Relaxed surfaces of IrAl (Pm-3m)

Miller indices refer to the conventional cell with roughly a = 3.0 Å. A slab's termination, or an adsorbate's site, needn't be the most stable one. Unless it was free, the lattice is the bulk crystal's, which may come from another functional.

A (110) slab (4 Al and 4 Ir atoms), relaxed in r2SCAN:
8
Lattice="2.9929 0 0 0 4.2327 0 0 0 20.669" pbc="T T F"
Al 1.496 0 7.067
Ir 0 2.116 7.254
Ir 0 0 9.321
Al 1.496 2.116 9.252
Ir 0 2.116 11.348
Al 1.496 0 11.417
Ir 0 0 13.415
Al 1.496 2.116 13.602

A (110) slab with H added as an adsorbate (8 Al, 1 H and 8 Ir atoms), relaxed in r2SCAN with the first 8 atoms held:
17
Lattice="2.9929 4.2327 0 -2.9929 4.2327 0 0 0 20.669" pbc="T T F"
Al -1.496 4.233 5.817
Al 1.496 4.233 5.817
Ir 0 2.116 6.004
Ir 0 6.349 6.004
Al -1.496 2.116 8.002
Al 1.496 2.116 8.002
Ir 0 0 8.071
Ir 0 4.233 8.071
Ir 0 2.106 10.112
Ir 0 6.376 10.108
Al -1.488 4.239 10.159
Al 1.488 4.239 10.159
Ir 0 4.207 12.151
Ir 0 8.421 12.236
Al -1.5 6.327 12.318
Al 1.5 6.327 12.318
H 0 0.613 13.716

A (110) slab with H added as an adsorbate (8 Al, 1 H and 8 Ir atoms), relaxed in r2SCAN with the first 8 atoms held:
17
Lattice="2.9929 4.2327 0 -2.9929 4.2327 0 0 0 20.669" pbc="T T F"
Al -1.496 4.233 5.817
Al 1.496 4.233 5.817
Ir 0 2.116 6.004
Ir 0 6.349 6.004
Al -1.496 2.116 8.002
Al 1.496 2.116 8.002
Ir 0 0 8.071
Ir 0 4.233 8.071
Ir -0.002 2.118 10.112
Al 1.496 4.231 10.137
Ir 0.002 6.351 10.112
Al -1.496 4.238 10.168
Ir 0.07 4.214 12.193
Ir 2.923 4.214 12.193
Al -1.496 2.206 12.315
Al -1.496 6.259 12.333
H 1.496 4.603 13.297

A (110) slab with CO added as an adsorbate (8 Al, 1 C, 8 Ir and 1 O atoms), relaxed in r2SCAN with the first 8 atoms held:
18
Lattice="2.9929 4.2327 0 -2.9929 4.2327 0 0 0 20.669" pbc="T T F"
Al -1.496 4.233 5.817
Al 1.496 4.233 5.817
Ir 0 2.116 6.004
Ir 0 6.349 6.004
Al -1.496 2.116 8.002
Al 1.496 2.116 8.002
Ir 0 0 8.071
Ir 0 4.233 8.071
Ir 0 2.069 10.128
Al -1.474 4.233 10.15
Al 1.475 4.233 10.15
Ir 0.001 6.397 10.127
Ir 0.001 4.234 12.158
Al -1.497 2.119 12.277
Al -1.493 6.352 12.276
Ir 0.001 0.005 12.379
C 0 0.012 14.237
O -0.002 0.021 15.386

A (110) slab (8 Al and 8 Ir atoms), relaxed in HSE06+D4 with the first 8 atoms held:
16
Lattice="2.9929 4.2327 0 -2.9929 4.2327 0 0 0 20.669" pbc="T T F"
Al -1.496 4.233 5.817
Al 1.496 4.233 5.817
Ir 0 2.116 6.004
Ir 0 6.349 6.004
Al -1.496 2.116 8.002
Al 1.496 2.116 8.002
Ir 0 0 8.071
Ir 0 4.233 8.071
Ir 0 2.116 10.058
Al -1.496 4.233 10.114
Al 1.496 4.233 10.114
Ir 0 6.349 10.058
Ir 0 0 12.083
Ir 0 4.233 12.083
Al -1.496 2.116 12.256
Al 1.496 2.116 12.256

A (110) slab with H added as an adsorbate (8 Al, 1 H and 8 Ir atoms), relaxed in HSE06+D4 with the first 8 atoms held:
17
Lattice="2.9929 4.2327 0 -2.9929 4.2327 0 0 0 20.669" pbc="T T F"
Al -1.496 4.233 5.817
Al 1.496 4.233 5.817
Ir 0 2.116 6.004
Ir 0 6.349 6.004
Al -1.496 2.116 8.002
Al 1.496 2.116 8.002
Ir 0 0 8.071
Ir 0 4.233 8.071
Ir 0 2.101 10.067
Al -1.488 4.232 10.121
Al 1.488 4.232 10.121
Ir 0 6.367 10.061
Ir 0 4.201 12.08
Ir 0 8.409 12.144
Al -1.505 6.32 12.251
Al 1.505 6.32 12.251
H 0 0.784 13.538

A (110) slab with CO added as an adsorbate (8 Al, 1 C, 8 Ir and 1 O atoms), relaxed in HSE06+D4 with the first 8 atoms held:
18
Lattice="2.9929 4.2327 0 -2.9929 4.2327 0 0 0 20.669" pbc="T T F"
Al -1.496 4.233 5.817
Al 1.496 4.233 5.817
Ir 0 2.116 6.004
Ir 0 6.349 6.004
Al -1.496 2.116 8.002
Al 1.496 2.116 8.002
Ir 0 0 8.071
Ir 0 4.233 8.071
Ir 0 2.075 10.084
Al -1.478 4.233 10.108
Al 1.478 4.233 10.108
Ir 0 6.39 10.084
Ir 0 4.233 12.085
Al -1.497 2.116 12.21
Al 1.496 2.116 12.21
Ir 0 0 12.271
C 0 0 14.131
O 0 0.001 15.273
